Relaxed surfaces of BeTe (F-43m)

Miller indices refer to the conventional cell with roughly a = 5.6 Å. A slab's termination, or an adsorbate's site, needn't be the most stable one. Unless it was free, the lattice is the bulk crystal's, which may come from another functional.

A (100) slab (12 Be and 12 Te atoms), relaxed in r2SCAN+rVV10:
24
Lattice="5.6374 0 0 0 5.6374 0 0 0 31.1721" pbc="T T F"
Be 0 0 8.397
Te 1.559 1.559 8.441
Te 4.078 4.078 8.441
Be 2.819 0 9.93
Be 0 2.819 9.93
Te 4.236 1.401 11.36
Te 1.401 4.236 11.36
Be 0 0 12.776
Be 2.819 2.819 12.761
Te 1.412 1.412 14.177
Te 4.225 4.225 14.177
Be 2.819 0 15.586
Be 0 2.819 15.586
Te 4.231 1.407 16.995
Te 1.407 4.231 16.995
Be 0 0 18.411
Be 2.819 2.819 18.396
Te 1.417 1.417 19.812
Te 4.22 4.22 19.812
Be 2.819 0 21.243
Be 0 2.819 21.243
Te 4.378 1.26 22.731
Te 1.26 4.378 22.731
Be 2.819 2.819 22.775
